Relaxed structures: Pca21 HfO2(110) on Cmcm MgTi2O5(001)

2 cells of HfO2(110) on 4 of MgTi2O5(001), with [1-10] along [100]; the film is strained by +3.1% and −3.7% in the plane and +0.3% along its normal. The learned potential PET-MAD placed the film on the substrate, for up to three pairs of terminations. DFT then relaxed up to 6 Å on each side of the interface, with the rest of the substrate held and the rest of the film rigid, and the same atoms of each slab alone.

The interface (40 Hf, 16 Mg, 160 O and 32 Ti atoms), relaxed in r2SCAN+rVV10:
248
Lattice="-7.4632 0 0 0 -9.7051 0 0 0 50.4" pbc="T T F"
O -5.598 -5.278 6.828
O -1.867 -5.278 6.828
O -3.732 -0.426 6.828
O -0.001 -0.426 6.828
O -5.597 -7.934 7.307
O -1.866 -7.934 7.307
O -3.731 -3.081 7.307
O 0 -3.081 7.307
Ti -3.733 -8.485 7.477
Ti -0.002 -8.485 7.477
Ti -5.599 -3.632 7.477
Ti -1.867 -3.632 7.477
Ti -5.599 -6.224 8.49
Ti -1.867 -6.224 8.49
Ti -3.733 -1.372 8.49
Ti -0.001 -1.372 8.49
O -3.732 -6.674 8.568
O 0 -6.674 8.568
O -5.598 -1.822 8.568
O -1.866 -1.822 8.568
O -3.733 -9.278 9.115
O -0.001 -9.278 9.115
O -5.599 -4.426 9.115
O -1.867 -4.426 9.115
O -5.597 -6.962 10.421
O -1.865 -6.962 10.421
O -3.731 -2.109 10.421
O 0 -2.109 10.421
Mg -3.732 -7.776 10.473
Mg 0 -7.776 10.473
Mg -5.598 -2.924 10.473
Mg -1.866 -2.924 10.473
O -3.732 -9.249 11.798
O 0 -9.249 11.798
O -5.597 -4.396 11.798
O -1.866 -4.396 11.798
O -3.732 -6.661 12.307
O 0 -6.661 12.307
Ti -5.597 -6.145 12.264
Ti -1.866 -6.145 12.264
O -5.597 -1.808 12.307
O -1.866 -1.808 12.307
Ti -3.732 -1.293 12.264
Ti 0 -1.293 12.264
Ti -3.732 -8.412 13.596
Ti 0 -8.412 13.596
O -5.597 -7.897 13.552
O -1.866 -7.897 13.552
Ti -5.597 -3.56 13.596
Ti -1.866 -3.56 13.596
O -3.732 -3.044 13.552
O 0 -3.044 13.552
O -5.597 -5.309 14.062
O -1.866 -5.309 14.062
O -3.732 -0.456 14.062
O 0 -0.456 14.062
O -3.732 -7.589 15.422
O 0 -7.589 15.422
Mg -5.597 -6.76 15.422
Mg -1.866 -6.76 15.422
O -5.597 -2.737 15.422
O -1.866 -2.737 15.422
Mg -3.732 -1.907 15.422
Mg 0 -1.907 15.422
O -5.597 -5.309 16.782
O -1.866 -5.309 16.782
O -3.732 -0.456 16.782
O 0 -0.456 16.782
Ti -3.732 -8.412 17.248
Ti 0 -8.412 17.248
Ti -5.597 -3.56 17.248
Ti -1.866 -3.56 17.248
O -5.597 -7.897 17.292
O -1.866 -7.897 17.292
O -3.732 -3.044 17.292
O 0 -3.044 17.292
O -3.732 -6.661 18.537
O 0 -6.661 18.537
O -5.597 -1.808 18.537
O -1.866 -1.808 18.537
Ti -5.597 -6.145 18.581
Ti -1.866 -6.145 18.581
Ti -3.732 -1.293 18.581
Ti 0 -1.293 18.581
O -3.732 -9.249 19.047
O 0 -9.249 19.047
O -5.597 -4.396 19.047
O -1.866 -4.396 19.047
Mg -7.406 -7.81 20.42
Mg -3.673 -7.796 20.407
O -5.539 -6.958 20.409
O -1.802 -6.954 20.409
Mg -5.667 -2.968 20.435
Mg -1.906 -2.943 20.405
O -3.792 -2.126 20.398
O -0.056 -2.091 20.421
O -3.521 -9.269 21.732
O -7.386 -9.259 21.794
O -5.802 -4.426 21.801
O -1.932 -4.404 21.756
Ti -5.511 -6.155 22.244
Ti -1.772 -6.144 22.227
Ti -3.81 -1.287 22.192
O -7.356 -6.658 22.289
O -3.61 -6.643 22.272
O -5.72 -1.787 22.289
O -1.966 -1.809 22.289
Ti -0.07 -1.277 22.258
O -5.383 -7.949 23.321
O -3.958 -3.071 23.344
Ti -3.564 -8.412 23.526
O -1.642 -7.835 23.539
Ti -2.07 -3.547 23.519
Ti -7.263 -8.362 23.583
Ti -5.779 -3.592 23.601
O -0.237 -2.983 23.608
O -1.861 -5.27 24.035
O -3.778 -0.461 23.992
O -5.527 -5.345 24.101
O -0.016 -0.393 24.112
O -3.361 -7.784 25.348
O -6.835 -7.616 25.349
O -2.513 -2.842 25.341
Mg -4.217 -1.798 25.327
Mg -1.51 -6.552 25.406
O -5.858 -2.93 25.404
Mg -0.833 -1.599 25.389
Mg -4.97 -6.6 25.597
O -3.817 -5.445 26.817
O -3.862 -0.7 26.882
O -1.107 -0.152 26.921
O -1.01 -4.994 26.951
O -0.716 -2.58 27.02
O -1.206 -7.459 27.064
Hf -6.878 -8.56 27.198
Hf -2.916 -8.647 27.235
Hf -6.569 -3.751 27.213
Hf -2.658 -3.772 27.21
O -4.905 -7.843 27.532
O -4.676 -3.134 27.772
O -6.33 -5.608 28.051
O -6.311 -0.643 28.084
Hf -0.95 -6.165 28.692
Hf -0.859 -1.321 28.678
Hf -4.454 -6.118 28.77
Hf -4.476 -1.324 28.775
O -2.73 -7.374 29.001
O -2.522 -2.531 28.952
O -7.297 -7.944 29.066
O -2.671 -4.949 29.078
O -7.087 -3.065 29.09
O -2.742 -0.102 29.078
O -4.851 -7.377 30.455
O -0.226 -5.532 30.505
O -4.745 -2.523 30.495
O -0.233 -0.681 30.512
O -4.904 -4.943 30.583
O -4.934 -0.092 30.612
Hf -3.062 -8.575 30.752
Hf -3.009 -3.712 30.752
Hf -6.643 -8.589 30.886
Hf -6.61 -3.745 30.9
O -1.201 -7.965 31.395
O -1.17 -3.123 31.401
O -2.726 -5.542 31.793
O -2.723 -0.693 31.797
Hf -4.734 -6.163 32.321
Hf -4.734 -1.31 32.321
Hf -0.88 -6.151 32.441
Hf -0.88 -1.299 32.441
O -6.456 -7.361 32.577
O -6.456 -2.508 32.577
O -3.663 -7.946 32.673
O -6.592 -4.945 32.708
O -3.663 -3.094 32.673
O -6.592 -0.093 32.708
O -1.206 -7.377 34.109
O -4.143 -5.508 34.145
O -1.206 -2.524 34.109
O -4.143 -0.656 34.145
O -1.343 -4.942 34.242
O -1.343 -0.089 34.242
Hf -6.906 -8.576 34.38
Hf -6.906 -3.723 34.38
Hf -3.053 -8.588 34.498
Hf -3.053 -3.736 34.498
O -5.072 -7.949 35.017
O -5.072 -3.096 35.017
O -6.608 -5.532 35.425
O -6.608 -0.68 35.425
Hf -1.154 -6.163 35.949
Hf -1.154 -1.31 35.949
Hf -4.764 -6.151 36.069
Hf -4.764 -1.299 36.069
O -2.875 -7.361 36.205
O -2.875 -2.508 36.205
O -0.082 -7.946 36.301
O -3.012 -4.945 36.336
O -0.082 -3.094 36.301
O -3.012 -0.093 36.336
O -5.09 -7.377 37.737
O -5.09 -2.524 37.737
O -0.563 -5.508 37.773
O -0.563 -0.656 37.773
O -5.226 -4.942 37.869
O -5.226 -0.089 37.869
Hf -3.326 -8.576 38.008
Hf -3.326 -3.723 38.008
Hf -6.936 -8.588 38.126
Hf -6.936 -3.736 38.126
O -1.491 -7.949 38.645
O -1.491 -3.096 38.645
O -3.028 -5.522 39.058
O -3.028 -0.67 39.058
Hf -5.075 -6.184 39.529
Hf -5.075 -1.331 39.529
Hf -1.161 -6.129 39.671
Hf -1.161 -1.277 39.671
O -6.77 -7.364 39.831
O -6.77 -2.511 39.831
O -3.96 -7.934 39.945
O -3.96 -3.082 39.945
O -6.875 -4.943 40.001
O -6.875 -0.091 40.001
O -4.48 -5.473 41.35
O -4.48 -0.62 41.35
O -1.524 -7.344 41.351
O -1.524 -2.491 41.351
O -1.589 -4.933 41.474
O -1.589 -0.081 41.474
Hf -7.226 -8.571 41.804
Hf -3.3 -8.593 41.784
Hf -7.226 -3.718 41.804
Hf -3.3 -3.741 41.784
O -5.357 -7.934 42.3
O -5.357 -3.082 42.3
O -6.875 -5.443 42.98
O -6.875 -0.591 42.98
Hf -1.505 -6.225 43.113
Hf -4.902 -6.118 43.123
Hf -1.505 -1.372 43.113
Hf -4.902 -1.266 43.123
O -3.208 -7.33 43.344
O -3.208 -2.478 43.344
O -0.465 -7.844 43.561
O -3.282 -4.973 43.571
O -0.465 -2.991 43.561
O -3.282 -0.12 43.571

The strained slab of Pca21 HfO2(110) alone (40 Hf and 80 O atoms), relaxed in r2SCAN+rVV10:
120
Lattice="-7.4632 0 0 0 -9.7051 0 0 0 30.24" pbc="T T F"
O -0.907 -7.411 6.776
O -3.735 -5.438 6.783
O -0.908 -2.559 6.776
O -3.735 -0.586 6.784
O -1.002 -4.916 7.022
O -1.001 -0.063 7.022
Hf -2.702 -8.665 7.231
Hf -6.762 -8.565 7.22
Hf -2.702 -3.812 7.231
Hf -6.762 -3.713 7.22
O -4.792 -7.892 7.4
O -4.792 -3.04 7.4
O -6.31 -5.526 8.042
O -6.31 -0.673 8.042
Hf -4.444 -6.156 8.548
Hf -4.444 -1.304 8.549
Hf -0.902 -6.183 8.565
Hf -0.902 -1.331 8.565
O -2.605 -7.377 8.876
O -2.605 -2.524 8.876
O -7.19 -7.921 8.994
O -2.694 -4.937 9
O -7.19 -3.068 8.994
O -2.693 -0.085 9
O -4.788 -7.382 10.342
O -4.788 -2.529 10.342
O -0.237 -5.525 10.403
O -0.237 -0.672 10.403
O -4.902 -4.95 10.521
O -4.902 -0.097 10.521
Hf -3.039 -8.568 10.673
Hf -3.039 -3.715 10.673
Hf -6.594 -8.614 10.814
Hf -6.594 -3.762 10.814
O -1.175 -7.97 11.298
O -1.175 -3.117 11.298
O -2.716 -5.546 11.708
O -2.716 -0.693 11.708
Hf -4.725 -6.169 12.219
Hf -4.725 -1.317 12.219
Hf -0.871 -6.158 12.338
Hf -0.871 -1.305 12.338
O -6.446 -7.367 12.474
O -6.446 -2.514 12.474
O -3.653 -7.952 12.57
O -6.582 -4.952 12.606
O -3.653 -3.1 12.57
O -6.582 -0.099 12.606
O -1.197 -7.383 14.007
O -4.133 -5.515 14.043
O -1.197 -2.53 14.007
O -4.133 -0.662 14.043
O -1.333 -4.948 14.139
O -1.333 -0.095 14.139
Hf -6.897 -8.582 14.278
Hf -6.897 -3.729 14.278
Hf -3.044 -8.595 14.396
Hf -3.044 -3.742 14.396
O -5.062 -7.955 14.914
O -5.062 -3.103 14.914
O -6.598 -5.539 15.323
O -6.598 -0.686 15.323
Hf -1.144 -6.169 15.847
Hf -1.144 -1.317 15.847
Hf -4.754 -6.158 15.966
Hf -4.754 -1.305 15.966
O -2.866 -7.367 16.102
O -2.866 -2.514 16.102
O -0.073 -7.952 16.198
O -3.002 -4.952 16.234
O -0.073 -3.1 16.198
O -3.002 -0.099 16.234
O -5.08 -7.383 17.635
O -5.08 -2.53 17.635
O -0.553 -5.515 17.671
O -0.553 -0.662 17.671
O -5.216 -4.948 17.767
O -5.216 -0.095 17.767
Hf -3.317 -8.582 17.906
Hf -3.317 -3.729 17.906
Hf -6.927 -8.595 18.024
Hf -6.927 -3.742 18.024
O -1.482 -7.955 18.542
O -1.482 -3.103 18.542
O -3.018 -5.529 18.956
O -3.018 -0.676 18.956
Hf -5.066 -6.19 19.427
Hf -5.066 -1.338 19.427
Hf -1.151 -6.135 19.569
Hf -1.151 -1.283 19.569
O -6.761 -7.37 19.728
O -6.761 -2.517 19.728
O -3.95 -7.94 19.843
O -3.95 -3.088 19.843
O -6.866 -4.949 19.899
O -6.866 -0.097 19.899
O -1.515 -7.35 21.249
O -4.471 -5.479 21.248
O -1.515 -2.497 21.249
O -4.471 -0.627 21.248
O -1.58 -4.939 21.372
O -1.58 -0.087 21.372
Hf -7.216 -8.577 21.702
Hf -3.291 -8.599 21.682
Hf -7.216 -3.725 21.702
Hf -3.291 -3.747 21.682
O -5.348 -7.94 22.197
O -5.348 -3.088 22.197
O -6.865 -5.449 22.878
O -6.865 -0.597 22.878
Hf -1.495 -6.231 23.011
Hf -4.893 -6.124 23.021
Hf -1.495 -1.378 23.011
Hf -4.893 -1.272 23.021
O -3.199 -7.336 23.242
O -3.199 -2.484 23.242
O -0.456 -7.85 23.459
O -3.273 -4.979 23.468
O -0.456 -2.997 23.459
O -3.273 -0.126 23.468

The interface (40 Hf, 16 Mg, 160 O and 32 Ti atoms), relaxed in r2SCAN+rVV10:
248
Lattice="-7.4632 0 0 0 -9.7051 0 0 0 50.4" pbc="T T F"
O -5.596 -7.079 6.857
O -1.865 -7.079 6.857
O -7.462 -2.227 6.857
O -3.73 -2.227 6.857
Mg -3.732 -7.682 6.982
Mg 0 -7.682 6.982
Mg -5.598 -2.83 6.982
Mg -1.866 -2.83 6.982
O -3.733 -9.27 8.074
O -0.001 -9.27 8.074
O -5.599 -4.418 8.074
O -1.867 -4.418 8.074
Ti -5.598 -6.167 8.552
Ti -1.867 -6.167 8.552
Ti -3.733 -1.315 8.552
Ti -0.001 -1.315 8.552
O -3.733 -6.632 8.708
O -0.002 -6.632 8.708
O -5.599 -1.78 8.708
O -1.867 -1.78 8.708
O -5.598 -7.927 9.885
O -1.866 -7.927 9.885
O -3.732 -3.074 9.885
O -0.001 -3.074 9.885
Ti -7.461 -8.443 9.951
Ti -3.729 -8.443 9.951
Ti -5.595 -3.59 9.951
Ti -1.863 -3.59 9.951
O -5.597 -5.306 10.396
O -1.865 -5.306 10.396
O -3.731 -0.453 10.396
O 0.001 -0.453 10.396
O -3.732 -7.589 11.756
O 0 -7.589 11.756
Mg -5.597 -6.76 11.756
Mg -1.866 -6.76 11.756
O -5.597 -2.737 11.756
O -1.866 -2.737 11.756
Mg -3.732 -1.907 11.756
Mg 0 -1.907 11.756
O -5.597 -5.309 13.116
O -1.866 -5.309 13.116
O -3.732 -0.456 13.116
O 0 -0.456 13.116
Ti -3.732 -8.412 13.582
Ti 0 -8.412 13.582
O -5.597 -7.897 13.626
O -1.866 -7.897 13.626
Ti -5.597 -3.56 13.582
Ti -1.866 -3.56 13.582
O -3.732 -3.044 13.626
O 0 -3.044 13.626
O -3.732 -6.661 14.871
O 0 -6.661 14.871
Ti -5.597 -6.145 14.915
Ti -1.866 -6.145 14.915
O -5.597 -1.808 14.871
O -1.866 -1.808 14.871
Ti -3.732 -1.293 14.915
Ti 0 -1.293 14.915
O -3.732 -9.249 15.381
O 0 -9.249 15.381
O -5.597 -4.396 15.381
O -1.866 -4.396 15.381
Mg -3.732 -7.798 16.741
Mg 0 -7.798 16.741
O -5.597 -6.968 16.741
O -1.866 -6.968 16.741
Mg -5.597 -2.945 16.741
Mg -1.866 -2.945 16.741
O -3.732 -2.116 16.741
O 0 -2.116 16.741
O -3.732 -9.249 18.1
O 0 -9.249 18.1
O -5.597 -4.396 18.1
O -1.866 -4.396 18.1
O -3.732 -6.661 18.61
O 0 -6.661 18.61
Ti -5.597 -6.145 18.567
Ti -1.866 -6.145 18.567
O -5.597 -1.808 18.61
O -1.866 -1.808 18.61
Ti -3.732 -1.293 18.567
Ti 0 -1.293 18.567
Ti -3.732 -8.412 19.899
Ti 0 -8.412 19.899
O -5.597 -7.897 19.855
O -1.866 -7.897 19.855
Ti -5.597 -3.56 19.899
Ti -1.866 -3.56 19.899
O -3.732 -3.044 19.855
O 0 -3.044 19.855
O -5.597 -5.309 20.365
O -1.866 -5.309 20.365
O -3.732 -0.456 20.365
O 0 -0.456 20.365
O -3.792 -7.641 21.704
O -0.051 -7.619 21.721
Mg -5.638 -6.756 21.721
Mg -1.923 -6.763 21.709
O -5.528 -2.703 21.743
O -1.808 -2.744 21.736
Mg -7.417 -1.86 21.788
Mg -3.641 -1.883 21.752
O -1.862 -5.281 23.025
O -5.671 -5.246 23.024
O -3.402 -0.505 23.193
O -7.276 -0.468 23.271
O -5.677 -7.921 23.538
O -1.945 -7.892 23.512
Ti -5.556 -3.542 23.521
Ti -3.805 -8.409 23.551
Ti -0.086 -8.356 23.557
Ti -1.751 -3.619 23.56
O -7.395 -3.005 23.618
O -3.598 -3.051 23.698
O -3.797 -6.603 24.432
O -0.062 -6.711 24.691
Ti -5.647 -6.219 24.813
O -5.471 -1.891 24.777
Ti -1.957 -6.295 24.856
Ti -3.705 -1.368 24.893
Ti -7.322 -1.228 25.027
O -4.17 -9.279 25.294
O -0.556 -9.183 25.335
O -1.634 -4.535 25.327
O -5.615 -4.417 25.349
O -1.596 -1.954 25.267
O -2.306 -7.063 26.525
O -5.437 -6.783 26.529
O -3.61 -2.25 26.752
O -6.338 -0.66 26.765
Hf -1.659 -3.481 27.081
Hf -1.383 -8.754 27.166
Hf -5.192 -8.695 27.175
Hf -5.114 -3.66 27.175
O -3.409 -4.717 27.268
O -7.137 -3.027 27.38
O -3.314 -9.328 27.595
O -7.102 -8.113 27.892
O -1.281 -0.916 28.048
O -1.03 -5.284 28.072
Hf -3.109 -6.228 28.545
Hf -6.882 -1.353 28.743
Hf -3.346 -1.269 28.744
Hf -6.949 -6.277 28.814
O -5.466 -4.909 28.817
O -4.791 -7.375 28.991
O -2.219 -3.027 29.028
O -5.015 -2.521 28.984
O -5.247 -0.121 29.04
O -1.851 -7.769 29.05
O -2.728 -5.496 30.391
O -7.218 -2.588 30.397
O -7.109 -7.404 30.5
O -2.684 -0.603 30.487
O -7.374 -4.995 30.624
O -7.363 -0.137 30.568
Hf -5.371 -8.583 30.711
Hf -5.467 -3.784 30.681
Hf -1.605 -3.758 30.806
Hf -1.539 -8.593 30.866
O -3.614 -3.116 31.349
O -3.551 -7.983 31.393
O -5.123 -5.567 31.719
O -5.128 -0.704 31.755
Hf -7.14 -6.184 32.284
Hf -7.14 -1.331 32.284
Hf -3.287 -6.172 32.403
Hf -3.287 -1.32 32.403
O -1.399 -7.382 32.539
O -1.399 -2.529 32.539
O -6.069 -7.967 32.635
O -6.069 -3.115 32.635
O -1.535 -4.966 32.671
O -1.535 -0.114 32.671
O -3.613 -7.398 34.072
O -6.549 -5.529 34.108
O -3.613 -2.545 34.072
O -6.549 -0.677 34.108
O -3.749 -4.963 34.204
O -3.749 -0.11 34.204
Hf -1.85 -8.597 34.343
Hf -1.85 -3.744 34.343
Hf -5.46 -8.61 34.461
Hf -5.46 -3.757 34.461
O -0.015 -7.97 34.979
O -0.015 -3.117 34.979
O -1.551 -5.553 35.388
O -1.551 -0.701 35.388
Hf -3.56 -6.184 35.912
Hf -3.56 -1.331 35.912
Hf -7.17 -6.172 36.031
Hf -7.17 -1.32 36.031
O -5.282 -7.382 36.167
O -5.282 -2.529 36.167
O -2.489 -7.967 36.263
O -5.418 -4.966 36.299
O -2.489 -3.115 36.263
O -5.418 -0.114 36.299
O -0.033 -7.398 37.7
O -2.969 -5.529 37.736
O -0.033 -2.545 37.7
O -2.969 -0.677 37.736
O -0.169 -4.963 37.832
O -0.169 -0.11 37.832
Hf -5.733 -8.597 37.971
Hf -5.733 -3.744 37.971
Hf -1.88 -8.61 38.089
Hf -1.88 -3.757 38.089
O -3.898 -7.97 38.607
O -3.898 -3.117 38.607
O -5.434 -5.543 39.021
O -5.434 -0.691 39.021
Hf -0.019 -6.205 39.491
Hf -0.019 -1.352 39.491
Hf -3.567 -6.15 39.633
Hf -3.567 -1.298 39.633
O -1.714 -7.385 39.793
O -1.714 -2.532 39.793
O -6.366 -7.955 39.907
O -6.366 -3.103 39.907
O -1.819 -4.964 39.964
O -1.819 -0.112 39.964
O -3.931 -7.365 41.313
O -6.886 -5.494 41.312
O -3.931 -2.512 41.313
O -6.886 -0.641 41.312
O -3.996 -4.954 41.437
O -3.996 -0.102 41.437
Hf -5.707 -8.614 41.746
Hf -5.707 -3.762 41.746
Hf -2.169 -8.592 41.766
Hf -2.169 -3.739 41.766
O -0.3 -7.955 42.262
O -0.3 -3.103 42.262
O -1.818 -5.464 42.943
O -1.818 -0.612 42.943
Hf -3.911 -6.246 43.076
Hf -7.308 -6.139 43.086
Hf -3.911 -1.393 43.076
Hf -7.308 -1.287 43.086
O -5.615 -7.351 43.307
O -5.615 -2.499 43.307
O -2.871 -7.865 43.524
O -5.689 -4.994 43.533
O -2.871 -3.012 43.524
O -5.689 -0.141 43.533

The interface (40 Hf, 16 Mg, 160 O and 32 Ti atoms), relaxed in r2SCAN+rVV10:
248
Lattice="-7.4632 0 0 0 -9.7051 0 0 0 51.2" pbc="T T F"
O -5.598 -5.278 6.836
O -1.867 -5.278 6.836
O -3.732 -0.426 6.836
O -0.001 -0.426 6.836
O -5.597 -7.934 7.316
O -1.866 -7.934 7.316
O -3.731 -3.081 7.316
O 0 -3.081 7.316
Ti -3.733 -8.485 7.486
Ti -0.002 -8.485 7.486
Ti -5.599 -3.632 7.486
Ti -1.867 -3.632 7.486
Ti -5.599 -6.224 8.498
Ti -1.867 -6.224 8.498
Ti -3.733 -1.372 8.498
Ti -0.001 -1.372 8.498
O -3.732 -6.674 8.576
O 0 -6.674 8.576
O -5.598 -1.822 8.576
O -1.866 -1.822 8.576
O -3.733 -9.278 9.124
O -0.001 -9.278 9.124
O -5.599 -4.426 9.124
O -1.867 -4.426 9.124
O -5.597 -6.962 10.43
O -1.865 -6.962 10.43
O -3.731 -2.109 10.43
O 0 -2.109 10.43
Mg -3.732 -7.776 10.482
Mg 0 -7.776 10.482
Mg -5.598 -2.924 10.482
Mg -1.866 -2.924 10.482
O -3.732 -9.249 11.806
O 0 -9.249 11.806
O -5.597 -4.396 11.806
O -1.866 -4.396 11.806
O -3.732 -6.661 12.316
O 0 -6.661 12.316
Ti -5.597 -6.145 12.272
Ti -1.866 -6.145 12.272
O -5.597 -1.808 12.316
O -1.866 -1.808 12.316
Ti -3.732 -1.293 12.272
Ti 0 -1.293 12.272
Ti -3.732 -8.412 13.605
Ti 0 -8.412 13.605
O -5.597 -7.897 13.561
O -1.866 -7.897 13.561
Ti -5.597 -3.56 13.605
Ti -1.866 -3.56 13.605
O -3.732 -3.044 13.561
O 0 -3.044 13.561
O -5.597 -5.309 14.071
O -1.866 -5.309 14.071
O -3.732 -0.456 14.071
O 0 -0.456 14.071
O -3.732 -7.589 15.431
O 0 -7.589 15.431
Mg -5.597 -6.76 15.431
Mg -1.866 -6.76 15.431
O -5.597 -2.737 15.431
O -1.866 -2.737 15.431
Mg -3.732 -1.907 15.431
Mg 0 -1.907 15.431
O -5.597 -5.309 16.791
O -1.866 -5.309 16.791
O -3.732 -0.456 16.791
O 0 -0.456 16.791
Ti -3.732 -8.412 17.256
Ti 0 -8.412 17.256
O -5.597 -7.897 17.3
O -1.866 -7.897 17.3
Ti -5.597 -3.56 17.256
Ti -1.866 -3.56 17.256
O -3.732 -3.044 17.3
O 0 -3.044 17.3
O -3.732 -6.661 18.545
O 0 -6.661 18.545
O -5.597 -1.808 18.545
O -1.866 -1.808 18.545
Ti -5.597 -6.145 18.589
Ti -1.866 -6.145 18.589
Ti -3.732 -1.293 18.589
Ti 0 -1.293 18.589
O -3.732 -9.249 19.055
O 0 -9.249 19.055
O -5.597 -4.396 19.055
O -1.866 -4.396 19.055
Mg -3.781 -7.8 20.41
Mg -0.032 -7.806 20.425
O -5.638 -6.963 20.411
O -1.912 -6.968 20.41
Mg -5.546 -2.955 20.423
Mg -1.837 -2.941 20.419
O -7.42 -2.109 20.426
O -3.688 -2.098 20.423
O -3.862 -9.277 21.752
O -0.074 -9.269 21.797
O -5.418 -4.432 21.764
O -1.846 -4.399 21.783
O -0.08 -6.627 22.24
Ti -1.92 -6.173 22.232
Ti -7.402 -1.316 22.25
O -3.821 -6.662 22.282
Ti -5.668 -6.143 22.256
O -5.502 -1.829 22.29
O -1.79 -1.756 22.295
Ti -3.678 -1.281 22.261
O -7.319 -3.082 23.346
O -2.015 -7.934 23.368
Ti -3.873 -8.365 23.516
O -5.813 -7.891 23.482
Ti -1.701 -3.589 23.532
Ti -5.465 -3.542 23.538
Ti -0.153 -8.431 23.56
O -3.494 -3.007 23.579
O -1.777 -5.326 24.043
O -5.664 -5.291 24.088
O -7.42 -0.449 24.114
O -3.818 -0.406 24.091
O -4.08 -7.488 25.193
O -5.331 -2.81 25.246
O -0.475 -7.582 25.423
Mg -2.96 -1.62 25.431
Mg -6.152 -6.596 25.53
Mg -2.423 -6.432 25.535
O -1.271 -2.738 25.483
Mg -6.957 -1.718 25.596
O -2.413 -9.665 26.39
O -2.857 -4.699 26.523
Hf -4.223 -8.657 26.932
O -6.832 -5.226 26.956
Hf -4.712 -3.736 26.998
Hf -0.794 -8.737 27.091
Hf -0.973 -3.942 27.142
O -6.749 -0.338 27.065
O -5.833 -7.515 27.315
O -3.66 -2.121 27.285
O -2.846 -7.3 27.41
O -6.573 -2.832 27.465
O -0.727 -7.549 28.715
O -1.282 -2.66 28.697
O -4.043 -9.393 28.772
O -4.257 -4.669 28.764
Hf -6.634 -6.268 28.891
O -1.266 -5.13 28.917
Hf -6.875 -1.463 28.967
O -1.254 -0.237 28.958
Hf -2.971 -6.272 29.158
Hf -2.99 -1.437 29.153
O -4.987 -2.092 29.638
O -4.891 -6.938 29.72
O -6.449 -9.401 30.05
O -6.538 -4.473 30.022
Hf -0.95 -8.678 30.579
Hf -1.062 -3.887 30.601
Hf -4.657 -8.754 30.71
Hf -4.708 -3.876 30.707
O -2.683 -7.511 30.796
O -2.793 -2.675 30.841
O -7.344 -6.912 30.917
O 0 -2.103 30.91
O -2.933 -5.066 30.974
O -2.932 -0.234 30.983
O -0.451 -9.382 32.406
O -4.978 -7.514 32.37
O -0.451 -4.53 32.406
O -4.978 -2.662 32.37
O -5.114 -5.097 32.502
O -5.114 -0.244 32.502
Hf -3.214 -6.315 32.641
Hf -3.214 -1.463 32.641
Hf -6.825 -6.302 32.759
Hf -6.825 -1.45 32.759
O -1.38 -6.942 33.277
O -1.38 -2.089 33.277
O -2.916 -9.358 33.686
O -2.916 -4.506 33.686
Hf -4.925 -8.728 34.21
Hf -4.925 -3.875 34.21
Hf -1.072 -8.739 34.329
Hf -1.072 -3.887 34.329
O -6.647 -7.53 34.465
O -6.647 -2.678 34.465
O -3.854 -6.945 34.561
O -6.783 -5.093 34.597
O -3.854 -2.092 34.561
O -6.783 -0.241 34.597
O -4.334 -9.382 36.034
O -1.398 -7.514 35.998
O -4.334 -4.53 36.034
O -1.398 -2.662 35.998
O -1.534 -5.097 36.13
O -1.534 -0.244 36.13
Hf -7.097 -6.315 36.269
Hf -7.097 -1.463 36.269
Hf -3.244 -6.302 36.387
Hf -3.244 -1.45 36.387
O -5.263 -6.942 36.905
O -5.263 -2.089 36.905
O -6.799 -9.358 37.314
O -6.799 -4.506 37.314
Hf -1.345 -8.728 37.838
Hf -1.345 -3.875 37.838
Hf -4.955 -8.739 37.957
Hf -4.955 -3.887 37.957
O -3.067 -7.53 38.093
O -3.067 -2.678 38.093
O -0.274 -6.945 38.189
O -3.203 -5.093 38.225
O -0.274 -2.092 38.189
O -3.203 -0.241 38.225
O -5.239 -7.498 39.624
O -5.239 -2.646 39.624
O -0.78 -9.38 39.685
O -5.439 -5.087 39.728
O -0.78 -4.528 39.685
O -5.439 -0.234 39.728
Hf -3.487 -6.286 39.896
Hf -3.487 -1.434 39.896
Hf -7.16 -6.267 39.99
Hf -7.16 -1.414 39.99
O -1.711 -6.936 40.642
O -1.711 -2.084 40.642
O -3.242 -9.293 40.933
O -3.242 -4.441 40.933
Hf -5.24 -8.696 41.417
Hf -5.24 -3.844 41.417
Hf -1.398 -8.8 41.733
O -6.939 -7.507 41.656
Hf -1.398 -3.948 41.733
O -6.939 -2.654 41.656
O -4.285 -6.781 41.823
O -4.285 -1.928 41.823
O -7.052 -5.069 41.887
O -7.052 -0.217 41.887
O -4.577 -9.066 43.284
O -1.929 -5.5 43.3
O -4.577 -4.213 43.284
O -1.929 -0.647 43.3
Hf -0.019 -6.43 43.381
Hf -0.019 -1.577 43.381
O -1.169 -7.972 43.538
O -1.169 -3.12 43.538
Hf -3.948 -5.985 43.558
Hf -3.948 -1.133 43.558
O -5.751 -6.484 44.358
O -5.751 -1.631 44.358
